Relaxed crystal structures

VW4Bi (P4/nmm), relaxed in r2SCAN:
{"group": "P4/nmm", "origin": 2, "cell": {"a": 3.191, "c": 21.314}, "sites": [["W", "2c", 0.25, 0.25, 0.037], ["W", "2c", 0.25, 0.25, 0.8892], ["W", "2c", 0.25, 0.25, 0.1847], ["W", "2c", 0.25, 0.25, 0.7413], ["V", "2c", 0.25, 0.25, 0.3244], ["Bi", "2c", 0.25, 0.25, 0.585]]}

VW4Pb (P4/nmm), relaxed in r2SCAN:
{"group": "P4/nmm", "origin": 2, "cell": {"a": 3.173, "c": 21.432}, "sites": [["W", "2c", 0.25, 0.25, 0.0369], ["W", "2c", 0.25, 0.25, 0.8893], ["W", "2c", 0.25, 0.25, 0.1846], ["W", "2c", 0.25, 0.25, 0.7414], ["V", "2c", 0.25, 0.25, 0.3245], ["Pb", "2c", 0.25, 0.25, 0.5787]]}

VW4Sb (P4/nmm), relaxed in r2SCAN:
{"group": "P4/nmm", "origin": 2, "cell": {"a": 3.182, "c": 20.698}, "sites": [["W", "2c", 0.25, 0.25, 0.038], ["W", "2c", 0.25, 0.25, 0.8856], ["W", "2c", 0.25, 0.25, 0.1904], ["W", "2c", 0.25, 0.25, 0.7331], ["V", "2c", 0.25, 0.25, 0.3349], ["Sb", "2c", 0.25, 0.25, 0.582]]}

VW4As (I4/mmm), relaxed in r2SCAN:
{"group": "I4/mmm", "cell": {"a": 3.168, "c": 39.966}, "sites": [["As", "4e", 0, 0, 0.0437], ["V", "4e", 0, 0, 0.4262], ["W", "4e", 0, 0, 0.1115], ["W", "4e", 0, 0, 0.349], ["W", "4e", 0, 0, 0.1903], ["W", "4e", 0, 0, 0.2697]]}

VW4Ge (I4/mmm), relaxed in r2SCAN:
{"group": "I4/mmm", "cell": {"a": 3.152, "c": 38.416}, "sites": [["Ge", "4e", 0, 0, 0.0329], ["V", "4e", 0, 0, 0.4334], ["W", "4e", 0, 0, 0.1054], ["W", "4e", 0, 0, 0.3534], ["W", "4e", 0, 0, 0.1877], ["W", "4e", 0, 0, 0.2708]]}

VW4Pb (I4/mmm), relaxed in r2SCAN:
{"group": "I4/mmm", "cell": {"a": 3.172, "c": 42.763}, "sites": [["Pb", "4e", 0, 0, 0.0394], ["V", "4e", 0, 0, 0.4128], ["W", "4e", 0, 0, 0.1204], ["W", "4e", 0, 0, 0.3425], ["W", "4e", 0, 0, 0.1945], ["W", "4e", 0, 0, 0.2685]]}

V2W9Sn (I4/mmm), relaxed in r2SCAN:
{"group": "I4/mmm", "cell": {"a": 3.155, "c": 78.126}, "sites": [["Sn", "4e", 0, 0, 0.0185], ["V", "4e", 0, 0, 0.4594], ["W", "4e", 0, 0, 0.059], ["W", "4e", 0, 0, 0.4206], ["W", "4e", 0, 0, 0.0996], ["W", "4e", 0, 0, 0.38], ["W", "4e", 0, 0, 0.1401], ["V", "4e", 0, 0, 0.3405], ["W", "4e", 0, 0, 0.179], ["W", "4e", 0, 0, 0.3009], ["W", "4e", 0, 0, 0.2195], ["W", "4e", 0, 0, 0.2602]]}

V3W13SnSb (I4mm), relaxed in r2SCAN:
{"group": "I4mm", "cell": {"a": 3.153, "c": 59.544}, "sites": [["Sn", "2a", 0, 0, -0.0005], ["W", "2a", 0, 0, 0.5299], ["W", "2a", 0, 0, 0.0553], ["W", "2a", 0, 0, 0.5824], ["V", "2a", 0, 0, 0.1073], ["W", "2a", 0, 0, 0.6329], ["W", "2a", 0, 0, 0.1593], ["W", "2a", 0, 0, 0.6861], ["W", "2a", 0, 0, 0.2126], ["V", "2a", 0, 0, 0.738], ["W", "2a", 0, 0, 0.2635], ["W", "2a", 0, 0, 0.79], ["W", "2a", 0, 0, 0.3165], ["V", "2a", 0, 0, 0.8422], ["W", "2a", 0, 0, 0.3671], ["W", "2a", 0, 0, 0.8939], ["W", "2a", 0, 0, 0.4199], ["Sb", "2a", 0, 0, 0.9492]]}

V3W13SnAs (I4mm), relaxed in r2SCAN:
{"group": "I4mm", "cell": {"a": 3.158, "c": 58.141}, "sites": [["Sn", "2a", 0, 0, -0.0004], ["V", "2a", 0, 0, 0.5284], ["W", "2a", 0, 0, 0.0534], ["W", "2a", 0, 0, 0.5807], ["W", "2a", 0, 0, 0.1079], ["W", "2a", 0, 0, 0.6352], ["W", "2a", 0, 0, 0.1625], ["W", "2a", 0, 0, 0.6899], ["W", "2a", 0, 0, 0.2169], ["V", "2a", 0, 0, 0.743], ["W", "2a", 0, 0, 0.2691], ["W", "2a", 0, 0, 0.7961], ["W", "2a", 0, 0, 0.3236], ["W", "2a", 0, 0, 0.8507], ["W", "2a", 0, 0, 0.378], ["W", "2a", 0, 0, 0.9049], ["V", "2a", 0, 0, 0.4314], ["As", "2a", 0, 0, 0.9524]]}

V3W13SnAs (I4mm), relaxed in PBEsol:
{"group": "I4mm", "cell": {"a": 3.142, "c": 57.702}, "sites": [["Sn", "2a", 0, 0, -0.0003], ["V", "2a", 0, 0, 0.5281], ["W", "2a", 0, 0, 0.0528], ["W", "2a", 0, 0, 0.5802], ["W", "2a", 0, 0, 0.1074], ["W", "2a", 0, 0, 0.6349], ["W", "2a", 0, 0, 0.1623], ["W", "2a", 0, 0, 0.6898], ["W", "2a", 0, 0, 0.217], ["V", "2a", 0, 0, 0.743], ["W", "2a", 0, 0, 0.2691], ["W", "2a", 0, 0, 0.7963], ["W", "2a", 0, 0, 0.3239], ["W", "2a", 0, 0, 0.8512], ["W", "2a", 0, 0, 0.3785], ["W", "2a", 0, 0, 0.9055], ["V", "2a", 0, 0, 0.4316], ["As", "2a", 0, 0, 0.9529]]}

TaV4W17PbAs (I4mm), relaxed in r2SCAN:
{"group": "I4mm", "cell": {"a": 3.147, "c": 79.175}, "sites": [["Pb", "2a", 0, 0, -0.0002], ["Ta", "2a", 0, 0, 0.5288], ["W", "2a", 0, 0, 0.0496], ["W", "2a", 0, 0, 0.5693], ["W", "2a", 0, 0, 0.0898], ["W", "2a", 0, 0, 0.6094], ["V", "2a", 0, 0, 0.1288], ["W", "2a", 0, 0, 0.6479], ["W", "2a", 0, 0, 0.1678], ["W", "2a", 0, 0, 0.688], ["W", "2a", 0, 0, 0.2079], ["V", "2a", 0, 0, 0.7271], ["W", "2a", 0, 0, 0.2463], ["W", "2a", 0, 0, 0.7661], ["W", "2a", 0, 0, 0.2864], ["W", "2a", 0, 0, 0.8063], ["V", "2a", 0, 0, 0.3255], ["W", "2a", 0, 0, 0.8447], ["W", "2a", 0, 0, 0.3646], ["W", "2a", 0, 0, 0.8848], ["W", "2a", 0, 0, 0.4047], ["W", "2a", 0, 0, 0.9247], ["V", "2a", 0, 0, 0.4439], ["As", "2a", 0, 0, 0.9593]]}

TaV4W17SnAs (I4mm), relaxed in r2SCAN:
{"group": "I4mm", "cell": {"a": 3.148, "c": 77.711}, "sites": [["Sn", "2a", 0, 0, -0.0005], ["Ta", "2a", 0, 0, 0.5252], ["W", "2a", 0, 0, 0.0461], ["W", "2a", 0, 0, 0.5663], ["W", "2a", 0, 0, 0.087], ["W", "2a", 0, 0, 0.6071], ["V", "2a", 0, 0, 0.1267], ["W", "2a", 0, 0, 0.6462], ["W", "2a", 0, 0, 0.1665], ["W", "2a", 0, 0, 0.6871], ["W", "2a", 0, 0, 0.2073], ["V", "2a", 0, 0, 0.7269], ["W", "2a", 0, 0, 0.2465], ["W", "2a", 0, 0, 0.7667], ["W", "2a", 0, 0, 0.2874], ["W", "2a", 0, 0, 0.8076], ["V", "2a", 0, 0, 0.3271], ["W", "2a", 0, 0, 0.8467], ["W", "2a", 0, 0, 0.3669], ["W", "2a", 0, 0, 0.8875], ["W", "2a", 0, 0, 0.4078], ["W", "2a", 0, 0, 0.9281], ["V", "2a", 0, 0, 0.4477], ["As", "2a", 0, 0, 0.9638]]}

V2W13MoSnAs (I4mm), relaxed in r2SCAN:
{"group": "I4mm", "cell": {"a": 3.16, "c": 58.486}, "sites": [["Sn", "2a", 0, 0, -0.002], ["Mo", "2a", 0, 0, 0.5289], ["W", "2a", 0, 0, 0.0543], ["W", "2a", 0, 0, 0.582], ["W", "2a", 0, 0, 0.1086], ["W", "2a", 0, 0, 0.636], ["W", "2a", 0, 0, 0.1629], ["W", "2a", 0, 0, 0.6903], ["W", "2a", 0, 0, 0.2171], ["V", "2a", 0, 0, 0.743], ["W", "2a", 0, 0, 0.2689], ["W", "2a", 0, 0, 0.7958], ["W", "2a", 0, 0, 0.323], ["W", "2a", 0, 0, 0.8501], ["W", "2a", 0, 0, 0.3771], ["W", "2a", 0, 0, 0.9039], ["V", "2a", 0, 0, 0.4299], ["As", "2a", 0, 0, 0.9513]]}

V3W11Mo2SnAs (I4mm), relaxed in r2SCAN:
{"group": "I4mm", "cell": {"a": 3.141, "c": 58.44}, "sites": [["Sn", "2a", 0, 0, -0.0007], ["Mo", "2a", 0, 0, 0.5304], ["W", "2a", 0, 0, 0.0563], ["W", "2a", 0, 0, 0.5839], ["V", "2a", 0, 0, 0.1094], ["W", "2a", 0, 0, 0.6356], ["W", "2a", 0, 0, 0.1626], ["W", "2a", 0, 0, 0.69], ["W", "2a", 0, 0, 0.217], ["V", "2a", 0, 0, 0.743], ["W", "2a", 0, 0, 0.269], ["W", "2a", 0, 0, 0.7961], ["W", "2a", 0, 0, 0.3232], ["V", "2a", 0, 0, 0.8493], ["W", "2a", 0, 0, 0.375], ["W", "2a", 0, 0, 0.9017], ["Mo", "2a", 0, 0, 0.4296], ["As", "2a", 0, 0, 0.953]]}

V3W13SnBi (I4mm), relaxed in r2SCAN:
{"group": "I4mm", "cell": {"a": 3.164, "c": 60.932}, "sites": [["Sn", "2a", 0, 0, 0.004], ["V", "2a", 0, 0, 0.5331], ["W", "2a", 0, 0, 0.0566], ["W", "2a", 0, 0, 0.5827], ["W", "2a", 0, 0, 0.1087], ["W", "2a", 0, 0, 0.6347], ["W", "2a", 0, 0, 0.1607], ["W", "2a", 0, 0, 0.6868], ["W", "2a", 0, 0, 0.2126], ["V", "2a", 0, 0, 0.7374], ["W", "2a", 0, 0, 0.2624], ["W", "2a", 0, 0, 0.7881], ["W", "2a", 0, 0, 0.3143], ["W", "2a", 0, 0, 0.8402], ["W", "2a", 0, 0, 0.3662], ["W", "2a", 0, 0, 0.8923], ["V", "2a", 0, 0, 0.4157], ["Bi", "2a", 0, 0, 0.9479]]}

V5W15Mo2SnBi (I4mm), relaxed in r2SCAN:
{"group": "I4mm", "cell": {"a": 3.139, "c": 79.231}, "sites": [["Sn", "2a", 0, 0, 0.0006], ["Mo", "2a", 0, 0, 0.5237], ["W", "2a", 0, 0, 0.0426], ["W", "2a", 0, 0, 0.563], ["V", "2a", 0, 0, 0.0818], ["W", "2a", 0, 0, 0.6011], ["W", "2a", 0, 0, 0.1211], ["W", "2a", 0, 0, 0.6411], ["V", "2a", 0, 0, 0.1602], ["W", "2a", 0, 0, 0.6793], ["W", "2a", 0, 0, 0.1994], ["W", "2a", 0, 0, 0.7194], ["V", "2a", 0, 0, 0.2385], ["W", "2a", 0, 0, 0.7577], ["W", "2a", 0, 0, 0.2775], ["V", "2a", 0, 0, 0.7967], ["W", "2a", 0, 0, 0.3158], ["W", "2a", 0, 0, 0.8358], ["W", "2a", 0, 0, 0.3558], ["V", "2a", 0, 0, 0.875], ["W", "2a", 0, 0, 0.3939], ["W", "2a", 0, 0, 0.9142], ["Mo", "2a", 0, 0, 0.4331], ["Bi", "2a", 0, 0, 0.959]]}

V5W16MoSnSb (I4mm), relaxed in r2SCAN:
{"group": "I4mm", "cell": {"a": 3.14, "c": 77.996}, "sites": [["Sn", "2a", 0, 0, 0.0007], ["Mo", "2a", 0, 0, 0.5236], ["W", "2a", 0, 0, 0.0431], ["W", "2a", 0, 0, 0.5638], ["V", "2a", 0, 0, 0.0828], ["W", "2a", 0, 0, 0.6024], ["W", "2a", 0, 0, 0.1227], ["W", "2a", 0, 0, 0.643], ["V", "2a", 0, 0, 0.1625], ["W", "2a", 0, 0, 0.6819], ["W", "2a", 0, 0, 0.2022], ["W", "2a", 0, 0, 0.7225], ["V", "2a", 0, 0, 0.2419], ["W", "2a", 0, 0, 0.7615], ["W", "2a", 0, 0, 0.2816], ["V", "2a", 0, 0, 0.8011], ["W", "2a", 0, 0, 0.3205], ["W", "2a", 0, 0, 0.8408], ["W", "2a", 0, 0, 0.3611], ["V", "2a", 0, 0, 0.8807], ["W", "2a", 0, 0, 0.3997], ["W", "2a", 0, 0, 0.9203], ["W", "2a", 0, 0, 0.4403], ["Sb", "2a", 0, 0, 0.9627]]}

V3W13SnAs (Amm2), relaxed in r2SCAN:
{"group": "Amm2", "cell": {"a": 4.464, "b": 4.463, "c": 58.556}, "sites": [["Sn", "2a", 0, 0, 1.0008], ["V", "2a", 0, 0, 0.5296], ["W", "2a", 0, 0, 0.0544], ["W", "2a", 0, 0, 0.5817], ["W", "2a", 0, 0, 0.1086], ["W", "2a", 0, 0, 0.6358], ["W", "2a", 0, 0, 0.1629], ["W", "2a", 0, 0, 0.6901], ["W", "2a", 0, 0, 0.217], ["V", "2a", 0, 0, 0.7429], ["W", "2a", 0, 0, 0.2689], ["W", "2a", 0, 0, 0.7957], ["W", "2a", 0, 0, 0.323], ["W", "2a", 0, 0, 0.85], ["W", "2a", 0, 0, 0.377], ["W", "2a", 0, 0, 0.9039], ["V", "2a", 0, 0, 0.4291], ["As", "2a", 0, 0, 0.9512], ["As", "2b", 0.5, 0, 0.5075], ["V", "2b", 0.5, 0, 0.0296], ["W", "2b", 0.5, 0, 0.5549], ["W", "2b", 0.5, 0, 0.0817], ["W", "2b", 0.5, 0, 0.6087], ["W", "2b", 0.5, 0, 0.1358], ["W", "2b", 0.5, 0, 0.6629], ["W", "2b", 0.5, 0, 0.1901], ["W", "2b", 0.5, 0, 0.7171], ["V", "2b", 0.5, 0, 0.2429], ["W", "2b", 0.5, 0, 0.7689], ["W", "2b", 0.5, 0, 0.2957], ["W", "2b", 0.5, 0, 0.823], ["W", "2b", 0.5, 0, 0.3501], ["W", "2b", 0.5, 0, 0.877], ["W", "2b", 0.5, 0, 0.4044], ["V", "2b", 0.5, 0, 0.9291], ["Sn", "2b", 0.5, 0, 0.4579]]}

V3W13SnAs (P4mm), relaxed in r2SCAN:
{"group": "P4mm", "cell": {"a": 3.194, "c": 27.568}, "sites": [["As", "1a", 0, 0, -0.0001], ["V", "1b", 0.5, 0.5, 0.0468], ["W", "1a", 0, 0, 0.1], ["W", "1b", 0.5, 0.5, 0.1565], ["W", "1a", 0, 0, 0.2135], ["W", "1b", 0.5, 0.5, 0.2704], ["W", "1a", 0, 0, 0.3273], ["W", "1b", 0.5, 0.5, 0.3849], ["V", "1a", 0, 0, 0.4358], ["Sn", "1b", 0.5, 0.5, 0.4975], ["W", "1a", 0, 0, 0.5609], ["W", "1b", 0.5, 0.5, 0.6145], ["W", "1a", 0, 0, 0.6731], ["W", "1b", 0.5, 0.5, 0.7289], ["W", "1a", 0, 0, 0.7866], ["W", "1b", 0.5, 0.5, 0.8432], ["W", "1a", 0, 0, 0.8999], ["V", "1b", 0.5, 0.5, 0.9529]]}
